Relaxed structures from a DFT study of a Si dangling bond (backed by two Si and one Ge, a centre of the Pb family) near the interface of SiO2 on Si0.5Ge0.5(001) strained to Si

They can include metastable forms and reference structures, such as a clean host or a free molecule. Learned potentials proposed many of the starting structures, and made any amorphous part.

A periodic cell (Ge88H11O138Si178, net moment 1 μB), relaxed in HSE06:
415
Lattice="10.8886 10.8886 0 -10.8886 10.8886 0 0.5626 0.159 30.5215" pbc="T T T"
O -8.025 8.156 0.152
O 2.864 8.156 0.152
O -2.515 2.666 0.274
O -2.516 13.555 0.273
Si 1.699 7.076 0.599
Si -6.95 9.311 0.639
Si 3.939 9.312 0.639
Si -6.484 15.042 0.632
Si 4.403 15.041 0.632
Si 1.698 17.964 0.599
Si -9.563 12.101 0.71
Si 1.325 12.101 0.709
Si -3.379 7.336 0.781
Si -1.743 9.102 0.752
Si -3.602 12.421 0.773
Si 7.287 12.42 0.773
Si -3.379 18.225 0.781
Si -1.744 19.99 0.753
Si -1.442 3.776 0.855
Si -1.443 14.665 0.854
Si 2.818 5.4 1.882
Ge -5.264 8.217 1.95
Si 2.817 16.289 1.882
Si -2.574 5.486 2.02
Ge 0.135 8.221 1.971
Ge 5.625 8.217 1.95
Si -8.078 10.86 2.02
Si 2.811 10.861 2.019
Ge -5.177 13.671 2.048
Ge 5.711 13.671 2.048
Si -2.574 16.375 2.02
Ge 0.135 19.109 1.971
Si -2.598 10.815 2.126
Si 8.29 10.815 2.127
Ge 0.121 2.622 2.171
Ge 0.12 13.511 2.17
Ge -6.678 6.765 3.322
Ge 4.211 6.765 3.322
Si 1.546 4.073 3.389
Ge -1.172 6.786 3.442
Si -9.398 9.536 3.435
Si 1.491 9.537 3.436
Ge -6.675 12.271 3.368
Ge 4.214 12.271 3.368
Si 1.545 14.962 3.389
Ge -1.173 17.675 3.443
Si -3.876 4.144 3.473
Si -4.003 9.545 3.482
Si 6.885 9.545 3.483
Si -3.876 15.033 3.473
Ge -1.257 12.154 3.563
Ge 9.632 12.154 3.564
Ge 0.184 5.384 4.848
Si -8.013 8.168 4.757
Si -2.583 8.188 4.803
Si 2.875 8.169 4.758
Si -8.003 13.648 4.8
Si 2.885 13.648 4.8
Ge -5.326 16.317 4.836
Ge 0.184 16.273 4.848
Ge 5.562 16.317 4.835
Si -2.583 19.076 4.803
Si -2.57 2.758 4.858
Ge 0.151 10.802 4.929
Ge -5.349 10.892 4.868
Ge 5.538 10.892 4.868
Si -2.57 13.647 4.859
Ge 0.152 21.689 4.93
Ge -3.911 6.813 6.23
Ge 1.574 6.799 6.222
Si -6.729 9.51 6.216
Si 4.159 9.511 6.217
Ge -9.336 12.257 6.232
Ge 1.551 12.259 6.232
Si -6.693 14.972 6.237
Si 4.195 14.973 6.236
Ge -3.91 17.701 6.23
Ge 1.574 17.687 6.222
Si -1.221 4.064 6.25
Si -1.276 9.485 6.272
Ge -3.921 12.27 6.252
Ge 6.966 12.271 6.252
Si -1.221 14.953 6.251
Si -1.276 20.373 6.273
Si -2.576 5.401 7.623
Ge -5.314 8.209 7.632
Ge 0.147 8.161 7.635
Ge 5.574 8.208 7.631
Si -8.037 10.845 7.634
Si 2.85 10.847 7.635
Si -2.576 16.289 7.624
Ge 0.147 19.049 7.636
Ge 0.156 2.736 7.661
Si 2.879 5.415 7.654
Si -2.592 10.86 7.653
Si 8.296 10.859 7.652
Ge 0.155 13.626 7.663
Ge -5.304 13.656 7.652
Ge 5.584 13.657 7.651
Si 2.879 16.304 7.655
Si 1.55 4.069 9.049
Ge -1.237 6.766 9.035
Si 1.513 9.516 9.037
Si 6.951 9.539 9.049
Ge -6.701 12.245 9.018
Ge 4.185 12.248 9.018
Si 6.989 14.975 9.049
Ge -1.237 17.654 9.036
Si 1.515 20.404 9.037
Ge 4.207 6.81 9.067
Si -3.937 9.539 9.05
Ge -1.254 12.239 9.073
Ge 9.635 12.238 9.071
Si -3.898 14.973 9.051
Si 1.549 14.96 9.051
Ge 4.206 17.7 9.068
Ge 0.154 5.38 10.449
Si -2.591 8.166 10.399
Si 8.297 8.165 10.399
Ge -5.324 10.891 10.45
Ge 5.561 10.891 10.446
Si -8.003 13.626 10.447
Si 2.886 13.63 10.45
Si 2.848 8.206 10.457
Ge 0.145 10.836 10.468
Si -2.588 13.642 10.48
Si 8.3 13.643 10.476
Ge -5.273 16.303 10.465
Ge 0.155 16.27 10.454
Ge 5.616 16.304 10.464
Si 2.848 19.095 10.46
Ge 0.147 21.724 10.465
Si -1.287 9.482 11.809
Si 9.603 9.481 11.806
Si -6.723 9.577 11.848
Si 4.164 9.577 11.845
Si -1.227 4.07 11.873
Ge -3.878 6.807 11.871
Ge 1.543 6.77 11.852
Ge -9.323 12.233 11.851
Ge 1.566 12.234 11.852
Ge -3.968 12.286 11.889
Ge 6.916 12.288 11.881
Si -6.661 14.955 11.851
Si -1.227 14.96 11.877
Si 4.226 14.962 11.854
Ge -3.879 17.695 11.872
Ge 1.543 17.662 11.859
Ge 0.176 2.721 13.247
Si 2.92 5.397 13.248
Ge 0.069 8.116 13.208
Ge -5.312 8.243 13.189
Ge 5.573 8.243 13.189
Si -2.65 10.799 13.181
Si 8.234 10.8 13.168
Ge 0.179 13.611 13.25
Ge 0.065 19.006 13.214
Si -2.541 5.412 13.287
Si -8.019 10.884 13.325
Si 2.87 10.884 13.325
Si -2.543 16.301 13.29
Si 2.923 16.293 13.258
Ge -5.335 13.682 13.374
Ge 5.553 13.683 13.371
Ge -1.265 12.134 14.51
Ge 9.611 12.136 14.5
Si 1.593 4.059 14.634
Ge 4.264 6.843 14.615
Si 1.466 9.44 14.55
Si 6.912 9.537 14.647
Si 1.594 14.95 14.638
Ge 4.265 17.743 14.625
Si 1.463 20.334 14.554
Si -3.975 9.534 14.656
Si -3.869 15.032 14.736
Si 7.018 15.034 14.731
Ge -1.249 6.781 14.759
Ge -6.722 12.282 14.828
Ge 4.166 12.285 14.826
Ge -1.253 17.669 14.765
Si 0.064 10.714 15.869
Si 0.051 21.611 15.86
Si 2.806 8.166 15.97
Si -2.511 13.543 15.954
Si 8.372 13.545 15.95
Si 2.801 19.059 15.972
Ge 0.253 5.378 16.066
Ge -5.066 5.717 16.115
Ge 5.819 5.716 16.114
Si -2.639 8.233 16.077
Si 8.242 8.241 16.078
Ge 0.249 16.263 16.072
Si 3.008 2.991 16.217
Ge -5.264 10.877 16.169
Ge 5.62 10.881 16.172
Si 3.013 13.882 16.219
O 1.079 0.879 16.586
O 1.106 11.736 16.61
Si -0.81 3.611 17.22
Si -0.799 14.485 17.226
Si 4.23 4.6 17.347
Si 3.99 9.595 17.336
Si 4.232 15.493 17.348
Si 1.832 6.572 17.383
Si -6.902 9.601 17.361
Si -1.455 9.747 17.353
Si 9.429 9.754 17.352
Si -3.568 12.053 17.407
Si 7.316 12.057 17.408
Si 1.828 17.462 17.382
Si 0.797 2.007 17.715
O 2.288 2.658 17.706
Si 0.812 12.88 17.72
O 2.298 13.543 17.709
Ge -3.945 7.179 17.782
Ge 6.926 7.19 17.779
O 3.069 5.631 17.899
O -2.466 10.933 17.895
O 8.418 10.939 17.896
O 3.071 16.525 17.898
H -7.813 10.562 18.04
H -1.247 4.021 18.565
O -5.868 14.854 18.619
H -1.226 14.887 18.578
O 5.022 14.862 18.622
O 1.103 7.195 18.695
O -0.895 8.945 18.67
O -4.071 12.904 18.704
O 6.813 12.907 18.705
O 1.1 18.088 18.693
O -0.896 19.84 18.666
Si -5.548 8.554 18.9
Si 5.317 8.577 18.908
O 0.319 1.234 19.05
O 0.329 12.121 19.06
O -3.338 4.476 19.423
Si -0.247 7.667 19.432
Si -4.561 14.292 19.371
Si 6.326 14.294 19.377
O -3.341 15.369 19.409
Si -0.253 18.559 19.427
O -1.288 6.414 19.477
O -1.296 17.308 19.464
Si -2.867 6.024 19.66
O -4.949 9.848 19.735
O 5.944 9.853 19.744
Si -2.874 16.916 19.656
O -6.124 7.534 20.054
O 4.745 7.551 20.055
Si 0.044 1.254 20.636
Si 0.046 12.141 20.644
O 0.173 8.155 20.913
O -5.032 13.995 20.871
O 5.85 13.995 20.874
O 0.165 19.043 20.91
O -1.541 12.08 21.012
O 9.348 12.088 21.013
O 0.687 2.618 21.178
O -3.132 6.32 21.247
Si -5.236 10.412 21.23
Si 5.652 10.418 21.238
O -10.177 10.79 21.241
O 0.679 13.507 21.189
O -3.133 17.206 21.244
O 0.715 10.791 21.253
O -6.227 11.681 21.287
O 4.656 11.682 21.295
O -7.616 13.864 21.518
O 3.267 13.866 21.524
Si -6.307 7.679 21.66
Si 4.577 7.685 21.665
Si -6.159 13.235 21.733
Si 4.724 13.237 21.739
O -3.834 10.895 21.839
O 7.053 10.906 21.846
O 1.611 4.976 21.919
Si 0.058 9.446 21.876
O 1.606 15.866 21.921
Si 0.054 20.337 21.869
O 3.058 7.28 22.026
O 3.061 18.163 22.015
Si 1.8 3.357 22.073
O -5.942 9.209 22.062
O 4.949 9.212 22.071
O -1.522 9.715 22.123
O 9.364 9.721 22.119
Si -2.281 11.142 22.117
Si 8.608 11.149 22.119
Si 1.795 14.247 22.08
O -5.339 6.695 22.488
O 5.548 6.695 22.48
Si -3.849 6.116 22.689
Si -3.851 17.005 22.686
Si 2.343 6.083 22.841
Si 2.344 16.973 22.838
O -3.896 15.45 23.149
O -3.893 4.56 23.15
O 0.791 9.162 23.275
O -5.659 13.417 23.262
O 5.227 13.42 23.266
O 0.788 20.055 23.269
O 1.54 2.828 23.572
O 3.486 5.258 23.634
O -2.14 11.833 23.561
O 8.753 11.837 23.564
O 1.536 13.723 23.58
O 3.484 16.147 23.633
O 1.345 6.699 23.942
O -3.14 6.96 23.875
O 1.351 17.596 23.939
O -3.143 17.849 23.872
Si -4.673 14.387 24.103
Si 6.216 14.389 24.105
H 1.978 3.243 24.319
H 1.977 14.139 24.325
Si 0.68 8.075 24.458
Si 0.68 18.97 24.453
O -0.848 7.768 24.788
O -0.849 18.656 24.781
O -3.666 13.449 24.942
O 7.222 13.45 24.945
Si -2.784 12.096 25.008
Si 8.105 12.098 25.009
Si 3.933 5.115 25.166
Si -2.283 7.226 25.219
O -5.546 15.232 25.172
O 5.343 15.236 25.172
Si 3.932 16.005 25.165
Si -2.283 18.115 25.215
O -3.688 10.81 25.443
O 7.201 10.811 25.442
O 2.752 4.213 25.823
O 4.07 6.564 25.845
O 1.395 8.641 25.771
O 2.753 15.102 25.824
O 4.068 17.455 25.843
O 1.391 19.539 25.767
O -2.134 5.826 26.034
O -1.552 12.337 26.024
O 9.335 12.338 26.028
O -2.133 16.715 26.03
O -2.928 8.37 26.176
O 7.962 8.371 26.173
O -5.441 8.831 26.222
O 5.45 8.83 26.221
Si -3.999 9.559 26.431
Si 6.891 9.559 26.43
H -8.041 10.619 26.392
H 2.848 10.616 26.389
O 0.786 2.672 26.675
O 0.787 13.56 26.674
Si -6.33 7.663 26.927
Si 4.562 7.662 26.927
Si -8.728 9.445 26.94
Si 2.163 9.443 26.942
Si 2.057 3.559 27.125
Si -0.71 13.121 27.148
Si 2.058 14.446 27.124
Si -0.711 2.233 27.151
O -1.496 3.617 27.494
Si -1.885 5.195 27.503
O -1.495 14.505 27.49
Si -1.884 16.084 27.499
O -7.628 8.4 27.554
O 3.265 8.4 27.556
O -7.728 13.515 27.838
O 3.162 13.513 27.838
O -3.971 10.176 27.935
O 6.919 10.175 27.934
O -5.556 15.05 27.93
O 5.333 15.05 27.931
O -5.461 6.842 28.031
O 5.431 6.842 28.031
O 1.642 4.757 28.11
O 1.099 9.943 28.057
O 1.643 15.644 28.111
O 1.097 20.833 28.057
O -0.669 6.035 28.199
O -0.668 16.922 28.195
O -3.254 5.37 28.338
O -5.48 12.356 28.284
O 5.41 12.355 28.284
O -3.252 16.258 28.335
O -0.523 12.064 28.369
O 10.365 12.066 28.372
Si -6.288 13.729 28.531
Si 4.601 13.729 28.531
Si -4.834 16.348 28.604
Si 6.052 16.349 28.605
Si -4.713 11.124 29.015
Si 6.177 11.124 29.014
Si 0.605 5.529 29.07
Si 0.142 10.756 29.074
Si 11.03 10.756 29.075
Si 0.605 16.417 29.069
O -0.965 9.741 29.696
O 9.923 9.741 29.697
O 1.436 6.709 29.795
O -5.776 10.222 29.84
O 5.114 10.221 29.839
O 1.436 17.598 29.793
H -3.108 7.251 29.874
H -3.108 18.14 29.875
O -3.621 11.796 29.988
O 7.269 11.796 29.988
O 0.022 4.482 30.139
O -6.466 14.054 30.108
O 4.422 14.053 30.108
O 0.02 15.372 30.138
H 2.492 2.251 30.236
O 5.786 5.388 30.207
H 2.492 13.14 30.236
O 5.783 16.278 30.207
O -9.926 11.21 30.385
O 0.962 11.211 30.384

A periodic cell (Ge88H11O138Si178, charge -1), relaxed in HSE06:
415
Lattice="10.8886 10.8886 0 -10.8886 10.8886 0 0.5626 0.159 30.5215" pbc="T T T"
O -8.025 8.155 0.149
O 2.864 8.156 0.151
O -2.515 2.666 0.273
O -2.517 13.555 0.273
Si 1.699 7.076 0.6
Si -6.95 9.31 0.639
Si 3.94 9.311 0.639
Si -6.483 15.043 0.632
Si 4.404 15.042 0.631
Si 1.698 17.964 0.598
Si -9.562 12.1 0.71
Si 1.325 12.102 0.709
Si -3.378 7.337 0.783
Si -1.742 9.103 0.753
Si -3.603 12.42 0.774
Si 7.286 12.421 0.774
Si -3.378 18.226 0.783
Si -1.742 19.992 0.754
Si -1.442 3.776 0.856
Si -1.445 14.666 0.854
Si 2.818 5.401 1.883
Si 2.817 16.289 1.882
Si -2.572 5.486 2.022
Ge -5.264 8.216 1.952
Ge 0.136 8.221 1.972
Ge 5.625 8.217 1.952
Si -8.078 10.859 2.021
Si 2.811 10.861 2.019
Ge -5.178 13.67 2.049
Ge 5.711 13.672 2.048
Si -2.574 16.375 2.022
Ge 0.136 19.108 1.972
Si -2.598 10.816 2.128
Si 8.29 10.816 2.128
Ge 0.121 2.621 2.171
Ge 0.12 13.511 2.17
Ge -6.677 6.764 3.325
Ge 4.212 6.765 3.325
Si 1.546 4.073 3.391
Ge -1.172 6.786 3.445
Si -9.397 9.535 3.439
Si 1.491 9.537 3.437
Ge -6.675 12.27 3.371
Ge 4.214 12.271 3.37
Si 1.545 14.962 3.391
Ge -1.172 17.675 3.446
Si -3.876 4.144 3.475
Si -4.003 9.545 3.485
Si 6.886 9.546 3.485
Si -3.877 15.033 3.475
Ge -1.257 12.155 3.565
Ge 9.631 12.154 3.567
Si -8.013 8.168 4.762
Si -2.583 8.188 4.807
Si 2.876 8.17 4.761
Si -8.003 13.648 4.804
Si 2.885 13.648 4.803
Ge -5.325 16.317 4.84
Ge 5.563 16.316 4.84
Si -2.584 19.076 4.807
Si -2.57 2.758 4.862
Ge 0.186 5.384 4.852
Ge 0.152 10.802 4.932
Ge -5.349 10.892 4.872
Ge 5.539 10.892 4.871
Si -2.57 13.647 4.862
Ge 0.185 16.273 4.852
Ge 0.151 21.689 4.933
Ge -3.91 6.813 6.235
Ge 1.575 6.8 6.227
Si -6.728 9.51 6.222
Si 4.16 9.511 6.221
Ge -9.338 12.258 6.237
Ge 1.553 12.258 6.237
Si -6.693 14.973 6.241
Si 4.196 14.971 6.24
Ge -3.91 17.703 6.235
Ge 1.574 17.687 6.228
Si -1.221 4.064 6.254
Si -1.274 9.485 6.276
Ge -3.921 12.271 6.257
Ge 6.967 12.27 6.257
Si -1.221 14.953 6.255
Si -1.276 20.373 6.277
Si -2.576 5.4 7.629
Ge -5.313 8.207 7.639
Ge 0.149 8.162 7.642
Ge 5.574 8.209 7.638
Si -8.04 10.845 7.639
Si 2.851 10.846 7.641
Si -2.575 16.29 7.629
Ge 0.146 19.048 7.642
Ge 0.155 2.737 7.669
Si 2.881 5.417 7.66
Si -2.589 10.86 7.657
Si 8.296 10.858 7.659
Ge 0.156 13.625 7.668
Ge -5.304 13.658 7.657
Ge 5.583 13.655 7.658
Si 2.88 16.301 7.66
Ge -1.235 6.764 9.041
Si 1.517 9.516 9.045
Ge -6.705 12.247 9.022
Ge 4.187 12.244 9.028
Ge -1.238 17.654 9.044
Si 1.512 20.405 9.044
Si 1.55 4.073 9.055
Ge 4.207 6.812 9.076
Si -3.933 9.538 9.056
Si 6.95 9.54 9.058
Ge -1.251 12.237 9.079
Ge 9.634 12.239 9.077
Si -3.899 14.976 9.057
Si 1.551 14.957 9.058
Si 6.99 14.973 9.056
Ge 4.208 17.696 9.074
Si -2.584 8.166 10.407
Si 8.295 8.165 10.408
Ge -5.327 10.89 10.449
Ge 0.159 5.385 10.46
Si 2.852 8.21 10.47
Ge 0.151 10.837 10.477
Ge 5.56 10.887 10.46
Si -8.001 13.631 10.454
Si -2.587 13.642 10.482
Si 2.886 13.625 10.46
Si 8.298 13.639 10.485
Ge -5.27 16.307 10.475
Ge 0.155 16.267 10.458
Ge 5.616 16.299 10.474
Si 2.847 19.093 10.463
Ge 0.142 21.723 10.476
Si -1.276 9.478 11.82
Si 9.592 9.486 11.819
Si -6.722 9.575 11.85
Si -1.226 4.07 11.876
Si 4.223 4.077 11.861
Ge -3.875 6.806 11.875
Ge 1.546 6.776 11.867
Si 4.168 9.574 11.868
Ge -9.325 12.236 11.855
Ge 1.576 12.225 11.868
Ge -3.974 12.288 11.886
Ge 6.916 12.286 11.896
Si -1.226 14.956 11.882
Si 4.229 14.953 11.866
Ge -3.883 17.702 11.887
Ge 1.541 17.661 11.864
Ge 0.092 8.134 13.235
Ge -5.312 8.241 13.193
Ge 5.575 8.24 13.219
Si -2.659 10.797 13.17
Si 8.214 10.79 13.194
Ge 0.061 19.006 13.215
Ge 0.174 2.723 13.254
Si -2.537 5.413 13.291
Si 2.932 5.416 13.268
Si -8.019 10.884 13.325
Ge 0.179 13.603 13.254
Si -2.54 16.299 13.293
Si 2.92 16.287 13.261
Si 2.876 10.88 13.354
Ge -5.334 13.686 13.376
Ge 5.545 13.669 13.392
Ge -1.272 12.119 14.5
Ge 9.605 12.138 14.501
Si 1.594 4.067 14.633
Si 1.513 9.415 14.604
Si 1.6 14.939 14.644
Ge 4.264 17.738 14.626
Si 1.461 20.336 14.552
Ge 4.247 6.869 14.661
Si -3.973 9.533 14.657
Si 6.885 9.552 14.696
Si -3.869 15.033 14.74
Si 7.023 15.028 14.729
Ge -1.236 6.778 14.758
Ge -6.722 12.284 14.827
Ge -1.256 17.674 14.77
Ge 4.195 12.25 14.87
Si 0.076 10.718 15.86
Si 10.933 10.721 15.858
Si -2.504 13.541 15.946
Si 8.361 13.535 15.96
Si 2.801 19.061 15.969
Ge 0.273 5.394 16.075
Ge -5.064 5.71 16.111
Ge 5.831 5.724 16.117
Si -2.624 8.237 16.073
Si 8.229 8.229 16.086
Si 2.908 8.252 16.08
Ge 0.252 16.266 16.062
Si 3.01 2.998 16.212
Ge -5.26 10.882 16.169
Si 3.014 13.863 16.226
Ge 5.542 10.793 16.281
O 1.053 11.833 16.547
O 1.075 0.873 16.587
Si -0.809 3.617 17.21
Si -0.815 14.513 17.23
Si 4.239 4.603 17.34
Si 9.421 9.749 17.346
Si 4.231 15.485 17.344
Si 1.867 6.607 17.377
Si -6.898 9.601 17.357
Si -1.437 9.754 17.354
Si 7.283 12.031 17.401
Si -3.557 12.057 17.406
Si 1.83 17.46 17.377
Si 3.716 9.852 17.582
Si 0.796 2.011 17.706
O 2.29 2.655 17.698
Si 0.794 12.914 17.719
O 2.281 13.57 17.719
Ge -3.939 7.18 17.772
Ge 6.889 7.221 17.794
O 3.071 5.618 17.897
O -2.462 10.931 17.895
O 8.423 10.942 17.888
O 3.076 16.529 17.892
H -7.808 10.561 18.04
H -1.236 4.019 18.562
O -5.872 14.836 18.613
H -1.274 14.935 18.563
O 5.026 14.868 18.623
O 1.106 7.178 18.701
O -0.892 8.941 18.67
O -4.054 12.908 18.706
O 6.821 12.908 18.704
O 1.103 18.083 18.692
O -0.881 19.852 18.663
Si 5.228 8.631 18.828
Si -5.543 8.551 18.893
O 0.328 1.243 19.05
O 0.308 12.117 19.04
O -3.336 4.477 19.422
Si -0.24 7.661 19.427
Si -4.558 14.296 19.367
Si 6.33 14.291 19.37
O -3.352 15.382 19.418
Si -0.252 18.561 19.419
O -1.287 6.413 19.479
O -1.3 17.318 19.457
Si -2.886 16.938 19.643
Si -2.865 6.024 19.652
O -4.947 9.845 19.734
O 5.966 9.837 19.72
O 4.724 7.567 20.009
O -6.117 7.532 20.052
Si 0.044 1.255 20.631
Si 0.043 12.136 20.625
O 0.171 8.148 20.914
O -5.033 13.988 20.867
O 5.854 14 20.872
O 0.172 19.042 20.905
O -1.542 12.083 21.009
O 9.348 12.085 21.007
O 0.679 2.618 21.188
O -3.136 6.323 21.241
Si -5.237 10.41 21.226
Si 5.657 10.404 21.199
O -10.175 10.792 21.239
O 0.709 10.789 21.24
O 0.684 13.501 21.171
O -3.113 17.211 21.246
O -6.231 11.677 21.287
O 4.667 11.677 21.278
O -7.62 13.861 21.515
O 3.272 13.857 21.524
Si 4.572 7.69 21.611
Si -6.304 7.677 21.655
Si -6.162 13.233 21.726
Si 4.731 13.226 21.725
O -3.837 10.896 21.841
O 7.052 10.899 21.834
O 1.611 4.976 21.918
Si 0.056 9.445 21.864
O 1.609 15.858 21.908
Si 0.056 20.336 21.861
O 3.056 7.282 22.005
O 4.95 9.209 22.046
O 3.063 18.158 22.009
Si 1.798 3.358 22.071
O -5.943 9.207 22.061
O -1.524 9.714 22.116
O 9.366 9.718 22.115
Si -2.281 11.141 22.11
Si 8.603 11.143 22.105
Si 1.797 14.238 22.065
O 5.537 6.689 22.433
O -5.34 6.695 22.492
Si -3.849 6.116 22.682
Si -3.864 17.01 22.666
Si 2.349 6.091 22.826
Si 2.343 16.966 22.826
O -3.892 4.561 23.148
O -3.907 15.455 23.14
O 0.785 9.171 23.27
O -5.664 13.416 23.258
O 5.23 13.412 23.258
O 0.789 20.053 23.265
O 1.546 2.834 23.575
O 3.488 5.266 23.628
O -2.14 11.829 23.557
O 8.748 11.831 23.554
O 1.526 13.72 23.568
O 3.48 16.142 23.626
O 1.353 6.708 23.932
O -3.136 6.958 23.87
O 1.346 17.588 23.926
O -3.179 17.85 23.876
Si -4.678 14.391 24.092
Si 6.215 14.384 24.094
H 1.985 3.258 24.316
H 1.976 14.13 24.31
Si 0.684 8.08 24.448
Si 0.668 18.959 24.438
O -0.842 7.766 24.79
O -0.864 18.642 24.751
O 7.224 13.45 24.938
O -3.667 13.453 24.931
Si -2.786 12.1 25
Si 8.107 12.098 24.998
Si 3.933 5.12 25.158
Si -2.28 7.228 25.212
O -5.55 15.229 25.169
O 5.34 15.228 25.164
Si 3.932 16.002 25.155
Si -2.297 18.113 25.202
O -3.692 10.816 25.443
O 7.203 10.814 25.444
O 2.751 4.222 25.821
O 4.074 6.566 25.844
O 1.398 8.648 25.762
O 2.752 15.105 25.822
O 4.074 17.453 25.832
O 1.364 19.517 25.767
O -2.133 5.83 26.032
O -1.557 12.341 26.02
O 9.338 12.341 26.016
O -2.138 16.717 26.025
O -2.928 8.373 26.168
O 7.966 8.373 26.169
O -5.441 8.832 26.22
O 5.453 8.832 26.223
Si -3.999 9.561 26.427
Si 6.895 9.56 26.428
H -8.061 10.603 26.364
H 2.85 10.62 26.392
O 0.787 2.675 26.673
O 0.786 13.561 26.671
Si -6.331 7.661 26.917
Si 4.563 7.663 26.925
Si -8.743 9.433 26.926
Si 2.163 9.444 26.937
Si -0.711 2.234 27.142
Si 2.058 3.563 27.12
Si -0.712 13.122 27.143
Si 2.058 14.447 27.121
O -1.496 3.617 27.489
Si -1.886 5.196 27.499
O -7.635 8.395 27.539
O -1.495 14.508 27.486
Si -1.885 16.087 27.493
O 3.265 8.401 27.552
O -7.725 13.519 27.833
O 3.161 13.513 27.834
O -3.972 10.175 27.933
O 6.922 10.176 27.934
O 5.334 15.048 27.927
O -5.55 15.05 27.929
O -5.465 6.841 28.025
O 5.431 6.843 28.031
O 1.642 4.757 28.11
O 1.097 9.942 28.052
O 1.642 15.642 28.111
O 1.094 20.829 28.05
O -0.67 6.033 28.198
O -0.666 16.924 28.188
O -3.255 5.371 28.333
O -5.481 12.355 28.284
O 5.409 12.354 28.283
O -3.25 16.262 28.334
O -0.525 12.064 28.364
O 10.364 12.063 28.363
Si -6.286 13.731 28.529
Si 4.601 13.728 28.529
Si -4.832 16.35 28.603
Si 6.05 16.349 28.6
Si -4.713 11.124 29.014
Si 6.179 11.123 29.013
Si 0.604 5.528 29.07
Si 0.142 10.757 29.07
Si 11.03 10.756 29.069
Si 0.603 16.417 29.066
O -0.964 9.743 29.695
O 9.924 9.743 29.697
O 1.435 6.709 29.795
O -5.775 10.22 29.839
O 5.116 10.22 29.838
O 1.435 17.597 29.792
H -3.107 7.251 29.876
H -3.107 18.141 29.876
O -3.621 11.796 29.987
O 7.269 11.797 29.987
O 0.021 4.481 30.138
O -6.465 14.057 30.105
O 4.424 14.054 30.105
O 0.014 15.374 30.134
H 2.498 2.253 30.241
O 5.788 5.388 30.206
H 2.493 13.143 30.237
O 5.782 16.278 30.203
O -9.921 11.214 30.374
O 0.964 11.214 30.377
